Relaxed structures: P-62m Pd2Si(10-10) on Im-3m W(100)

4 cells of Pd2Si(10-10) on 9 of W(100), with [1-21-6] along [001]; the film is strained by +3.6% and −4.0% in the plane and +0.7% along its normal. The learned potential PET-MAD placed the film on the substrate, for up to three pairs of terminations. DFT then relaxed up to 6 Å on each side of the interface, with the rest of the substrate held and the rest of the film rigid, and the same atoms of each slab alone.

The interface (72 Pd, 36 Si and 72 W atoms), relaxed in r2SCAN+rVV10:
180
Lattice="9.4765 0 0 0 9.4765 0 0 0 43.2" pbc="T T F"
W 1.586 1.579 7.605
W 4.745 1.579 7.605
W 7.904 1.579 7.605
W 1.586 4.738 7.605
W 4.745 4.738 7.605
W 7.904 4.738 7.605
W 1.586 7.897 7.605
W 4.745 7.897 7.605
W 7.904 7.897 7.605
W 0.002 0.001 9
W 3.161 0.001 9
W 6.32 0.001 9
W 0.002 3.159 9
W 3.161 3.159 9
W 6.32 3.159 9
W 0.002 6.318 9
W 3.161 6.318 9
W 6.32 6.318 9
W 1.58 1.579 10.65
W 4.739 1.579 10.65
W 7.898 1.579 10.65
W 1.58 4.738 10.65
W 4.739 4.738 10.65
W 7.898 4.738 10.65
W 1.58 7.897 10.65
W 4.739 7.897 10.65
W 7.898 7.897 10.65
W 0 0 12.194
W 3.159 0 12.194
W 6.318 0 12.194
W 0 3.159 12.194
W 3.159 3.159 12.194
W 6.318 3.159 12.194
W 0 6.318 12.194
W 3.159 6.318 12.194
W 6.318 6.318 12.194
W 1.576 1.583 13.767
W 4.741 1.586 13.788
W 7.897 1.585 13.797
W 1.573 4.738 13.797
W 4.738 4.745 13.785
W 7.9 4.735 13.796
W 1.573 7.894 13.788
W 4.737 7.899 13.782
W 7.89 7.897 13.785
W 6.306 0.006 15.343
W 3.171 3.186 15.339
W 3.153 6.329 15.343
W 3.166 9.469 15.329
W 9.449 9.464 15.339
W 0.005 3.154 15.386
W 6.327 3.165 15.351
W 6.322 6.314 15.353
W 9.47 6.308 15.352
W 1.612 1.547 16.831
W 4.705 1.583 16.931
W 4.747 4.804 16.917
W 1.575 7.93 16.932
W 7.831 7.888 16.918
W 7.919 1.591 16.99
W 1.567 4.716 16.99
W 7.927 4.707 16.991
W 4.711 7.923 16.957
W 6.192 3.219 18.403
W 3.175 6.35 18.411
W 9.416 6.441 18.403
W 6.283 9.461 18.412
W 2.985 0.174 18.542
W 3.241 3.294 18.481
W 6.435 6.199 18.529
W 9.341 9.395 18.48
W 0.469 2.689 18.675
Si 4.764 1.546 19.829
Si 1.613 7.87 19.827
Pd 8.331 4.303 19.936
Pd 4.675 7.96 19.979
Pd 7.686 1.497 20.095
Pd 1.662 4.947 20.096
Pd 4.531 5.09 20.481
Pd 7.55 8.104 20.476
Pd 0.676 0.475 20.889
Pd 2.674 2.473 20.884
Si 6.274 3.558 20.855
Si 9.079 6.359 20.856
Pd 5.522 0.392 21.922
Pd 2.763 7.109 21.922
Pd 7.027 5.608 22.119
Si 0.664 2.489 22.22
Si 5.267 7.364 22.156
Si 7.915 0.229 22.287
Si 2.925 4.715 22.287
Pd 7.753 2.788 22.495
Pd 0.367 4.876 22.495
Pd 2.785 0.369 22.676
Pd 4.872 3.069 22.66
Pd 0.084 7.756 22.665
Pd 0.154 0.76 23.819
Pd 2.393 2.999 23.818
Pd 4.8 5.569 23.776
Pd 7.06 7.832 23.777
Si 4.288 1.308 24.213
Si 1.847 8.342 24.213
Si 6.567 3.85 24.282
Si 8.778 6.06 24.282
Pd 4.377 8.253 24.37
Pd 6.83 1.037 24.483
Pd 2.118 5.799 24.483
Pd 9.281 3.349 24.715
Pd 2.08 1.074 25.734
Pd 4.449 3.443 25.734
Pd 6.818 5.812 25.734
Pd 9.188 8.181 25.734
Si 8.911 1.345 26.07
Si 1.804 3.715 26.07
Si 4.173 6.084 26.07
Si 6.542 8.453 26.07
Pd 4.817 0.707 26.446
Pd 7.186 3.076 26.446
Pd 0.078 5.445 26.446
Pd 2.448 7.814 26.446
Pd 0.539 0.241 27.95
Si 2.987 0.167 27.949
Pd 7.23 0.65 27.946
Si 5.356 2.536 27.949
Pd 2.908 2.61 27.95
Pd 0.122 3.02 27.946
Si 7.725 4.905 27.949
Pd 5.277 4.979 27.95
Pd 2.491 5.389 27.946
Si 0.618 7.274 27.949
Pd 7.646 7.349 27.95
Pd 4.861 7.758 27.946
Pd 4.818 0.703 29.449
Pd 7.188 3.072 29.449
Pd 0.08 5.442 29.449
Pd 2.449 7.811 29.449
Si 8.911 1.347 29.827
Si 1.803 3.716 29.827
Si 4.173 6.085 29.827
Si 6.542 8.454 29.827
Pd 2.083 1.071 30.164
Pd 4.452 3.44 30.164
Pd 6.822 5.809 30.164
Pd 9.191 8.178 30.164
Pd 6.872 1.018 31.283
Pd 9.241 3.387 31.283
Pd 2.134 5.756 31.283
Pd 4.503 8.125 31.283
Si 4.165 1.362 31.669
Si 6.534 3.731 31.669
Si 8.903 6.1 31.669
Si 1.796 8.47 31.669
Pd 0.08 0.704 32.088
Pd 2.449 3.074 32.088
Pd 4.818 5.443 32.088
Pd 7.187 7.812 32.088
Pd 5.315 0.206 33.437
Pd 7.684 2.575 33.437
Pd 0.577 4.944 33.437
Pd 2.946 7.314 33.437
Pd 2.474 0.679 33.57
Pd 4.843 3.048 33.57
Pd 7.213 5.417 33.57
Pd 0.105 7.786 33.57
Si 7.751 0.141 33.663
Si 0.644 2.51 33.663
Si 3.013 4.88 33.663
Si 5.382 7.249 33.663
Pd 0.077 0.708 35.141
Pd 2.446 3.077 35.141
Pd 4.815 5.447 35.141
Pd 7.184 7.816 35.141
Si 4.172 1.348 35.314
Si 6.541 3.717 35.314
Si 8.91 6.087 35.314
Si 1.803 8.456 35.314
Pd 6.558 1.33 35.617
Pd 8.927 3.699 35.617
Pd 1.82 6.068 35.617
Pd 4.189 8.437 35.617

The strained slab of P-62m Pd2Si(10-10) alone (72 Pd and 36 Si atoms), relaxed in r2SCAN+rVV10:
108
Lattice="9.4765 0 0 0 9.4765 0 0 0 28.8" pbc="T T F"
Pd 6.49 1.392 6.755
Pd 8.662 3.96 6.766
Pd 1.752 6.132 6.755
Pd 3.926 8.697 6.766
Si 4.158 1.613 7.064
Si 6.271 3.725 7.065
Si 8.895 6.351 7.064
Si 1.533 8.465 7.064
Pd 9.325 0.715 7.248
Pd 2.431 3.298 7.247
Pd 4.586 5.453 7.248
Pd 7.168 8.035 7.248
Si 0.488 2.657 8.512
Si 5.226 7.396 8.513
Pd 2.346 0.8 8.574
Pd 7.084 5.538 8.578
Si 7.612 0.271 8.832
Si 2.874 5.01 8.832
Pd 5.184 0.334 8.931
Pd 7.55 2.699 8.931
Pd 0.446 5.072 8.931
Pd 2.812 7.438 8.931
Pd 4.724 3.16 9.029
Pd 9.461 7.898 9.028
Pd 0.041 0.917 10.235
Pd 2.227 3.104 10.235
Pd 4.778 5.657 10.236
Pd 6.965 7.843 10.236
Si 3.963 1.421 10.696
Si 6.463 3.921 10.696
Si 8.7 6.159 10.696
Si 1.723 8.658 10.696
Pd 6.824 1.059 11.108
Pd 9.075 3.547 11.073
Pd 2.085 5.798 11.108
Pd 4.336 8.286 11.072
Pd 1.951 1.195 12.198
Pd 4.32 3.564 12.198
Pd 6.689 5.933 12.198
Pd 9.058 8.302 12.198
Si 8.782 1.466 12.534
Si 1.675 3.836 12.534
Si 4.044 6.205 12.534
Si 6.413 8.574 12.534
Pd 4.688 0.828 12.91
Pd 7.057 3.197 12.91
Pd 9.426 5.566 12.91
Pd 2.318 7.935 12.91
Si 2.857 0.288 14.413
Pd 0.41 0.362 14.414
Pd 7.101 0.771 14.41
Pd 2.779 2.731 14.414
Si 5.227 2.657 14.413
Pd 9.47 3.141 14.41
Si 7.596 5.026 14.413
Pd 5.148 5.101 14.414
Pd 2.362 5.51 14.41
Si 0.488 7.395 14.413
Pd 7.517 7.47 14.414
Pd 4.731 7.879 14.41
Pd 4.689 0.824 15.913
Pd 7.059 3.193 15.913
Pd 9.428 5.562 15.913
Pd 2.32 7.932 15.913
Si 8.782 1.468 16.291
Si 1.674 3.837 16.291
Si 4.043 6.206 16.291
Si 6.413 8.575 16.291
Pd 1.954 1.192 16.628
Pd 4.323 3.561 16.628
Pd 6.692 5.93 16.628
Pd 9.062 8.3 16.628
Pd 6.743 1.139 17.747
Pd 9.112 3.508 17.747
Pd 2.005 5.877 17.747
Pd 4.374 8.246 17.747
Si 4.036 1.483 18.133
Si 6.405 3.852 18.133
Si 8.774 6.221 18.133
Si 1.667 8.591 18.133
Pd 9.427 0.825 18.552
Pd 2.32 3.195 18.552
Pd 4.689 5.564 18.552
Pd 7.058 7.933 18.552
Pd 5.186 0.327 19.901
Pd 7.555 2.696 19.901
Pd 0.448 5.066 19.901
Pd 2.817 7.435 19.901
Pd 2.345 0.8 20.034
Pd 4.714 3.169 20.034
Pd 7.083 5.538 20.034
Pd 9.453 7.907 20.034
Si 7.622 0.262 20.127
Si 0.514 2.631 20.127
Si 2.884 5 20.127
Si 5.253 7.37 20.127
Pd 9.424 0.829 21.605
Pd 2.317 3.198 21.605
Pd 4.686 5.568 21.605
Pd 7.055 7.937 21.605
Si 4.043 1.469 21.778
Si 6.412 3.839 21.778
Si 8.781 6.208 21.778
Si 1.674 8.577 21.778
Pd 6.429 1.451 22.081
Pd 8.798 3.82 22.081
Pd 1.691 6.189 22.081
Pd 4.06 8.558 22.081

The interface (72 Pd, 36 Si and 72 W atoms), relaxed in r2SCAN+rVV10:
180
Lattice="9.4765 0 0 0 9.4765 0 0 0 40.96" pbc="T T F"
W 1.586 1.579 6.558
W 4.745 1.579 6.558
W 7.904 1.579 6.558
W 1.586 4.738 6.558
W 4.745 4.738 6.558
W 7.904 4.738 6.558
W 1.586 7.897 6.558
W 4.745 7.897 6.558
W 7.904 7.897 6.558
W 0.002 0.001 7.953
W 3.161 0.001 7.953
W 6.32 0.001 7.953
W 0.002 3.159 7.953
W 3.161 3.159 7.953
W 6.32 3.159 7.953
W 0.002 6.318 7.953
W 3.161 6.318 7.953
W 6.32 6.318 7.953
W 1.58 1.579 9.604
W 4.739 1.579 9.604
W 7.898 1.579 9.604
W 1.58 4.738 9.604
W 4.739 4.738 9.604
W 7.898 4.738 9.604
W 1.58 7.897 9.604
W 4.739 7.897 9.604
W 7.898 7.897 9.604
W 0 0 11.147
W 3.159 0 11.147
W 6.318 0 11.147
W 0 3.159 11.147
W 3.159 3.159 11.147
W 6.318 3.159 11.147
W 0 6.318 11.147
W 3.159 6.318 11.147
W 6.318 6.318 11.147
W 1.583 1.582 12.739
W 4.737 1.578 12.732
W 7.895 1.577 12.725
W 1.586 4.742 12.744
W 4.73 4.743 12.747
W 7.899 4.739 12.735
W 1.584 7.898 12.742
W 4.736 7.89 12.746
W 7.897 7.888 12.733
W 9.47 0.003 14.28
W 0.006 3.16 14.283
W 3.153 3.154 14.324
W 6.304 3.167 14.284
W 0.019 6.311 14.305
W 3.167 6.32 14.334
W 6.323 6.3 14.333
W 3.168 9.474 14.313
W 6.318 9.454 14.289
W 7.88 1.571 15.837
W 4.753 1.536 15.856
W 1.541 1.591 15.921
W 1.598 4.713 15.916
W 7.926 4.707 15.877
W 4.724 4.755 15.924
W 4.765 7.878 15.929
W 7.879 7.861 15.873
W 1.594 7.974 15.87
W 9.316 0.013 17.341
W 3.227 2.904 17.431
W 6.283 3.116 17.372
W 9.365 3.084 17.418
W 0.109 6.451 17.401
W 3.087 6.562 17.438
W 6.355 9.446 17.405
W 3.251 0.069 17.57
W 6.628 6.154 17.576
Pd 1.724 4.554 18.719
Pd 4.522 4.842 18.722
Si 4.957 1.468 18.921
Si 1.483 8.184 18.855
Pd 4.965 7.725 19.067
Pd 1.048 1.254 19.225
Pd 7.857 8.155 19.224
Pd 7.476 1.553 19.541
Si 8.543 5.724 19.453
Si 6.73 4.146 19.589
Pd 3.141 2.554 20.119
Pd 9.396 3.554 20.223
Pd 2.666 6.514 20.195
Pd 3.23 9.141 20.802
Pd 6.857 6.39 21.036
Pd 0.38 8.735 21.001
Si 6.973 9.103 21.233
Si 2.045 4.339 21.324
Pd 4.581 4.507 21.274
Si 9.11 1.533 21.362
Si 4.559 7.025 21.406
Pd 5.314 1.372 21.497
Pd 0.268 6.021 21.599
Pd 7.268 3.572 21.802
Si 3.396 0.724 22.999
Pd 3.113 3.119 23.138
Pd 2.764 6.076 23.109
Si 1.022 7.866 23.142
Pd 8.007 7.941 23.114
Pd 5.166 8.501 23.133
Pd 1.006 0.852 23.173
Pd 0.379 3.627 23.21
Si 8.036 5.483 23.185
Pd 7.607 1.233 23.29
Si 5.505 3.201 23.251
Pd 5.616 5.701 23.333
Pd 5.139 1.323 24.679
Pd 7.509 3.692 24.679
Pd 0.401 6.061 24.679
Pd 2.77 8.43 24.679
Si 9.232 1.966 25.057
Si 2.124 4.335 25.057
Si 4.493 6.705 25.057
Si 6.862 9.074 25.057
Pd 2.404 1.691 25.394
Pd 4.773 4.06 25.394
Pd 7.142 6.429 25.394
Pd 0.035 8.798 25.394
Pd 7.139 1.694 26.6
Pd 0.032 4.063 26.6
Pd 2.401 6.432 26.6
Pd 4.77 8.801 26.6
Si 4.494 1.965 26.937
Si 6.863 4.334 26.937
Si 9.232 6.703 26.937
Si 2.125 9.072 26.937
Pd 0.399 1.326 27.312
Pd 2.769 3.695 27.312
Pd 5.138 6.065 27.312
Pd 7.507 8.434 27.312
Si 8.046 0.786 28.815
Pd 5.598 0.861 28.816
Pd 2.812 1.27 28.812
Si 0.938 3.155 28.815
Pd 7.967 3.23 28.816
Pd 5.181 3.639 28.812
Si 3.308 5.524 28.815
Pd 0.86 5.599 28.816
Pd 7.551 6.008 28.812
Si 5.677 7.894 28.815
Pd 3.229 7.968 28.816
Pd 0.443 8.377 28.812
Pd 0.4 1.319 30.311
Pd 2.769 3.688 30.311
Pd 5.138 6.057 30.311
Pd 7.507 8.427 30.311
Si 4.503 1.955 30.661
Si 6.873 4.324 30.661
Si 9.242 6.693 30.661
Si 2.134 9.062 30.661
Pd 7.157 1.669 31.009
Pd 0.05 4.038 31.009
Pd 2.419 6.407 31.009
Pd 4.788 8.776 31.009
Pd 2.448 1.639 32.163
Pd 4.817 4.008 32.163
Pd 7.186 6.377 32.163
Pd 0.079 8.746 32.163
Si 9.289 1.906 32.584
Si 2.182 4.275 32.584
Si 4.551 6.644 32.584
Si 6.92 9.013 32.584
Pd 5.152 1.305 32.907
Pd 7.521 3.674 32.907
Pd 0.414 6.043 32.907
Pd 2.783 8.412 32.907
Pd 7.61 1.215 34.147
Pd 0.502 3.584 34.147
Pd 2.872 5.954 34.147
Pd 5.241 8.323 34.147
Pd 0.993 0.727 34.415
Si 3.388 0.701 34.389
Pd 3.362 3.096 34.415
Si 5.757 3.07 34.389
Si 8.126 5.44 34.389
Pd 5.731 5.465 34.415
Si 1.018 7.809 34.389
Pd 8.1 7.834 34.415

The strained slab of P-62m Pd2Si(10-10) alone (72 Pd and 36 Si atoms), relaxed in r2SCAN+rVV10:
108
Lattice="9.4765 0 0 0 9.4765 0 0 0 28.8" pbc="T T F"
Pd 0.442 1.326 6.797
Pd 2.747 3.628 6.797
Pd 5.181 6.065 6.797
Pd 7.486 8.368 6.797
Pd 7.075 1.733 7.225
Si 4.665 2.219 7.154
Si 6.588 4.144 7.153
Pd 2.338 6.471 7.226
Si 9.404 6.957 7.153
Si 1.85 8.882 7.153
Pd 0.024 4.051 7.584
Pd 4.764 8.79 7.585
Pd 2.709 1.362 8.343
Pd 7.447 6.101 8.343
Pd 4.626 4.186 8.764
Pd 9.365 8.924 8.764
Si 9.182 1.976 8.898
Si 2.098 4.369 8.897
Si 4.445 6.714 8.898
Si 6.837 9.108 8.897
Pd 5.274 1.444 9.363
Pd 7.369 3.535 9.362
Pd 0.536 6.181 9.363
Pd 2.631 8.273 9.362
Si 3.376 0.697 10.713
Pd 0.394 3.68 10.709
Si 8.114 5.435 10.713
Pd 5.132 8.418 10.709
Pd 0.963 0.962 10.769
Pd 3.112 3.11 10.768
Pd 5.701 5.7 10.769
Pd 7.85 7.849 10.769
Pd 7.626 1.185 10.89
Si 5.574 3.239 10.901
Pd 2.888 5.923 10.89
Si 0.836 7.977 10.901
Pd 5.142 1.3 12.293
Pd 7.511 3.67 12.293
Pd 0.404 6.039 12.293
Pd 2.773 8.408 12.293
Si 9.234 1.944 12.671
Si 2.127 4.313 12.671
Si 4.496 6.682 12.671
Si 6.865 9.052 12.671
Pd 2.407 1.668 13.008
Pd 4.776 4.037 13.008
Pd 7.145 6.407 13.008
Pd 0.038 8.776 13.008
Pd 7.142 1.671 14.213
Pd 0.035 4.04 14.213
Pd 2.404 6.41 14.213
Pd 4.773 8.779 14.213
Si 4.496 1.943 14.55
Si 6.865 4.312 14.55
Si 9.235 6.681 14.55
Si 2.127 9.05 14.55
Pd 0.402 1.304 14.926
Pd 2.771 3.673 14.926
Pd 5.14 6.042 14.926
Pd 7.509 8.412 14.926
Pd 5.601 0.839 16.429
Si 8.048 0.764 16.428
Pd 2.815 1.248 16.425
Si 0.941 3.133 16.428
Pd 7.97 3.208 16.429
Pd 5.184 3.617 16.425
Si 3.31 5.502 16.428
Pd 0.862 5.577 16.429
Pd 7.553 5.986 16.425
Pd 3.231 7.946 16.429
Si 5.679 7.871 16.428
Pd 0.446 8.355 16.425
Pd 0.403 1.297 17.924
Pd 2.772 3.666 17.924
Pd 5.141 6.035 17.924
Pd 7.51 8.404 17.924
Si 4.506 1.933 18.274
Si 6.875 4.302 18.274
Si 9.244 6.671 18.274
Si 2.137 9.04 18.274
Pd 7.16 1.647 18.622
Pd 0.052 4.016 18.622
Pd 2.421 6.385 18.622
Pd 4.791 8.754 18.622
Pd 2.451 1.617 19.776
Pd 4.82 3.986 19.776
Pd 7.189 6.355 19.776
Pd 0.082 8.724 19.776
Si 9.291 1.884 20.197
Si 2.184 4.253 20.197
Si 4.553 6.622 20.197
Si 6.922 8.991 20.197
Pd 5.155 1.282 20.521
Pd 7.524 3.652 20.521
Pd 0.417 6.021 20.521
Pd 2.786 8.39 20.521
Pd 7.612 1.193 21.761
Pd 0.505 3.562 21.761
Pd 2.874 5.931 21.761
Pd 5.243 8.3 21.761
Pd 0.995 0.705 22.028
Si 3.39 0.679 22.003
Si 5.759 3.048 22.003
Pd 3.364 3.074 22.028
Pd 5.733 5.443 22.028
Si 8.128 5.417 22.003
Si 1.021 7.787 22.003
Pd 8.102 7.812 22.028

The interface (72 Pd, 36 Si and 72 W atoms), relaxed in r2SCAN+rVV10:
180
Lattice="9.4765 0 0 0 9.4765 0 0 0 43.2" pbc="T T F"
W 1.586 1.579 7.557
W 4.745 1.579 7.557
W 7.904 1.579 7.557
W 1.586 4.738 7.557
W 4.745 4.738 7.557
W 7.904 4.738 7.557
W 1.586 7.897 7.557
W 4.745 7.897 7.557
W 7.904 7.897 7.557
W 0.002 0.001 8.952
W 3.161 0.001 8.952
W 6.32 0.001 8.952
W 0.002 3.159 8.952
W 3.161 3.159 8.952
W 6.32 3.159 8.952
W 0.002 6.318 8.952
W 3.161 6.318 8.952
W 6.32 6.318 8.952
W 1.58 1.579 10.603
W 4.739 1.579 10.603
W 7.898 1.579 10.603
W 1.58 4.738 10.603
W 4.739 4.738 10.603
W 7.898 4.738 10.603
W 1.58 7.897 10.603
W 4.739 7.897 10.603
W 7.898 7.897 10.603
W 0 0 12.146
W 3.159 0 12.146
W 6.318 0 12.146
W 0 3.159 12.146
W 3.159 3.159 12.146
W 6.318 3.159 12.146
W 0 6.318 12.146
W 3.159 6.318 12.146
W 6.318 6.318 12.146
W 1.579 1.582 13.738
W 4.738 1.577 13.743
W 7.893 1.584 13.741
W 1.581 4.743 13.744
W 4.74 4.737 13.743
W 7.9 4.739 13.743
W 1.579 7.898 13.736
W 4.734 7.896 13.744
W 7.895 7.898 13.738
W 6.307 0 15.288
W 9.467 0.01 15.29
W 0 3.17 15.288
W 3.171 3.159 15.307
W 6.32 3.157 15.3
W 0.002 6.322 15.303
W 3.165 6.312 15.305
W 6.318 6.306 15.307
W 3.155 9.475 15.303
W 1.589 1.593 16.875
W 4.731 1.57 16.915
W 7.877 1.6 16.893
W 4.755 4.723 16.906
W 7.907 4.746 16.916
W 1.593 4.755 16.905
W 1.581 7.897 16.863
W 4.722 7.885 16.904
W 7.884 7.888 16.875
W 0.047 3.202 18.33
W 6.276 9.43 18.33
W 9.457 0.02 18.416
W 3.225 3.235 18.446
W 6.313 3.166 18.445
W 6.243 6.253 18.446
W 0.117 6.41 18.415
W 3.068 9.362 18.415
W 3.17 6.307 18.508
Si 1.668 1.698 19.602
Si 7.779 7.81 19.605
Pd 4.615 1.314 19.976
Si 4.674 4.805 20.007
Pd 8.165 4.867 19.976
Pd 1.565 4.81 20.18
Pd 4.667 7.912 20.179
Pd 1.694 7.782 20.401
Pd 7.119 0.373 20.771
Pd 9.114 2.369 20.777
Si 0.038 9.446 20.94
Pd 6.387 3.095 21.07
Pd 3.745 3.239 21.727
Pd 6.241 5.739 21.728
Pd 2.033 0.871 21.793
Pd 8.61 7.453 21.795
Pd 3.443 6.035 22.142
Si 0.985 5.996 22.193
Si 3.485 8.493 22.193
Si 5.418 1.274 22.284
Si 8.207 4.066 22.285
Pd 1.213 3.507 22.657
Pd 5.974 8.277 22.651
Pd 8.774 0.707 23.084
Pd 1.296 8.191 23.64
Pd 5.832 3.652 23.783
Pd 3.65 1.195 23.872
Pd 8.288 5.833 23.872
Si 3.357 3.822 24.072
Si 5.662 6.126 24.072
Si 1.182 1.548 24.167
Si 7.93 8.3 24.169
Pd 6.354 0.833 24.483
Pd 8.652 3.129 24.482
Pd 1.663 5.524 24.477
Pd 3.962 7.819 24.476
Si 4.525 0.224 26.003
Pd 2.077 0.299 26.004
Pd 8.768 0.708 26
Si 6.894 2.593 26.003
Pd 4.446 2.668 26.004
Pd 1.661 3.077 26
Pd 6.815 5.037 26.004
Si 9.263 4.962 26.003
Pd 4.03 5.446 26
Si 2.156 7.332 26.003
Pd 9.184 7.406 26.004
Pd 6.399 7.815 26
Pd 6.357 0.761 27.503
Pd 8.726 3.13 27.503
Pd 1.619 5.499 27.503
Pd 3.988 7.868 27.503
Si 0.973 1.404 27.881
Si 3.342 3.773 27.881
Si 5.711 6.143 27.881
Si 8.08 8.512 27.881
Pd 3.622 1.129 28.218
Pd 5.991 3.498 28.218
Pd 8.36 5.867 28.218
Pd 1.252 8.236 28.218
Pd 8.357 1.131 29.424
Pd 1.249 3.501 29.424
Pd 3.619 5.87 29.424
Pd 5.988 8.239 29.424
Si 5.711 1.403 29.761
Si 8.08 3.772 29.761
Si 0.973 6.141 29.761
Si 3.342 8.51 29.761
Pd 1.617 0.764 30.136
Pd 3.986 3.133 30.136
Pd 6.355 5.503 30.136
Pd 8.724 7.872 30.136
Si 9.245 0.245 31.594
Pd 4.043 0.705 31.602
Si 2.137 2.614 31.594
Pd 6.412 3.074 31.602
Si 4.506 4.984 31.594
Pd 8.782 5.443 31.602
Si 6.876 7.353 31.594
Pd 1.674 7.812 31.602
Pd 6.797 0.323 31.659
Pd 9.166 2.692 31.659
Pd 2.059 5.061 31.659
Pd 4.428 7.43 31.659
Pd 1.638 0.742 33.043
Pd 4.007 3.111 33.043
Pd 6.376 5.48 33.043
Pd 8.745 7.849 33.043
Si 5.706 1.417 33.564
Si 8.075 3.786 33.564
Si 0.967 6.155 33.564
Si 3.336 8.524 33.564
Pd 8.421 1.067 33.833
Pd 1.313 3.436 33.833
Pd 3.682 5.806 33.833
Pd 6.051 8.175 33.833
Pd 3.526 1.22 35.042
Pd 5.895 3.589 35.042
Pd 8.264 5.958 35.042
Pd 1.156 8.327 35.042
Si 0.973 1.413 35.267
Si 3.342 3.782 35.267
Si 5.712 6.151 35.267
Si 8.081 8.52 35.267
Pd 6.377 0.743 35.669
Pd 8.746 3.112 35.669
Pd 1.639 5.481 35.669
Pd 4.008 7.851 35.669

The strained slab of P-62m Pd2Si(10-10) alone (72 Pd and 36 Si atoms), relaxed in r2SCAN+rVV10:
108
Lattice="9.4765 0 0 0 9.4765 0 0 0 28.8" pbc="T T F"
Pd 7.034 0.379 6.815
Pd 9.11 2.455 6.816
Si 1.968 2.783 6.784
Pd 2.295 5.117 6.815
Pd 4.371 7.193 6.815
Si 6.706 7.521 6.784
Si 9.397 0.091 6.901
Si 4.659 4.83 6.901
Pd 4.214 0.536 7.106
Pd 6.38 3.109 7.071
Pd 8.952 5.275 7.106
Pd 1.641 7.847 7.071
Pd 1.71 0.897 8.212
Pd 3.854 3.041 8.213
Pd 6.448 5.635 8.212
Pd 8.592 7.779 8.213
Si 5.753 1.425 8.64
Si 8.063 3.735 8.64
Si 1.015 6.163 8.64
Si 3.325 8.473 8.64
Pd 1.203 3.548 8.993
Pd 5.941 8.286 8.993
Pd 8.577 0.911 9.199
Pd 3.839 5.65 9.199
Pd 5.949 3.541 10.12
Pd 1.211 8.279 10.12
Pd 3.626 1.123 10.206
Pd 8.365 5.862 10.206
Si 1.046 1.478 10.54
Si 3.271 3.704 10.541
Si 5.784 6.216 10.54
Si 8.009 8.442 10.541
Pd 6.351 0.812 10.882
Pd 8.677 3.138 10.881
Pd 1.613 5.55 10.882
Pd 3.939 7.876 10.882
Si 4.511 0.244 12.387
Pd 2.063 0.318 12.388
Pd 8.754 0.728 12.384
Si 6.88 2.613 12.387
Pd 4.432 2.688 12.388
Pd 1.646 3.097 12.384
Si 9.249 4.982 12.387
Pd 6.801 5.057 12.388
Pd 4.015 5.466 12.384
Si 2.141 7.351 12.387
Pd 9.17 7.426 12.388
Pd 6.385 7.835 12.384
Pd 6.342 0.78 13.887
Pd 8.711 3.15 13.887
Pd 1.604 5.519 13.887
Pd 3.973 7.888 13.887
Si 0.958 1.424 14.265
Si 3.327 3.793 14.265
Si 5.696 6.162 14.265
Si 8.066 8.531 14.265
Pd 3.607 1.148 14.602
Pd 5.976 3.517 14.602
Pd 8.345 5.886 14.602
Pd 1.238 8.256 14.602
Pd 8.342 1.151 15.808
Pd 1.235 3.52 15.808
Pd 3.604 5.889 15.808
Pd 5.973 8.259 15.808
Si 5.697 1.423 16.145
Si 8.066 3.792 16.145
Si 0.959 6.161 16.145
Si 3.328 8.53 16.145
Pd 1.602 0.784 16.52
Pd 3.972 3.153 16.52
Pd 6.341 5.522 16.52
Pd 8.71 7.891 16.52
Pd 6.783 0.343 18.043
Si 9.23 0.265 17.978
Pd 4.029 0.725 17.986
Si 2.123 2.634 17.978
Pd 9.152 2.712 18.043
Pd 6.398 3.094 17.986
Si 4.492 5.003 17.978
Pd 2.045 5.081 18.043
Pd 8.767 5.463 17.986
Si 6.861 7.372 17.978
Pd 4.414 7.45 18.043
Pd 1.66 7.832 17.986
Pd 1.623 0.762 19.427
Pd 3.992 3.131 19.427
Pd 6.361 5.5 19.427
Pd 8.731 7.869 19.427
Si 5.691 1.436 19.948
Si 8.06 3.805 19.948
Si 0.953 6.174 19.948
Si 3.322 8.544 19.948
Pd 8.406 1.087 20.217
Pd 1.299 3.456 20.217
Pd 3.668 5.825 20.217
Pd 6.037 8.194 20.217
Pd 3.511 1.24 21.426
Pd 5.88 3.609 21.426
Pd 8.249 5.978 21.426
Pd 1.142 8.347 21.426
Si 0.959 1.432 21.651
Si 3.328 3.801 21.651
Si 5.697 6.17 21.651
Si 8.066 8.54 21.651
Pd 6.363 0.763 22.052
Pd 8.732 3.132 22.052
Pd 1.625 5.501 22.052
Pd 3.994 7.87 22.052
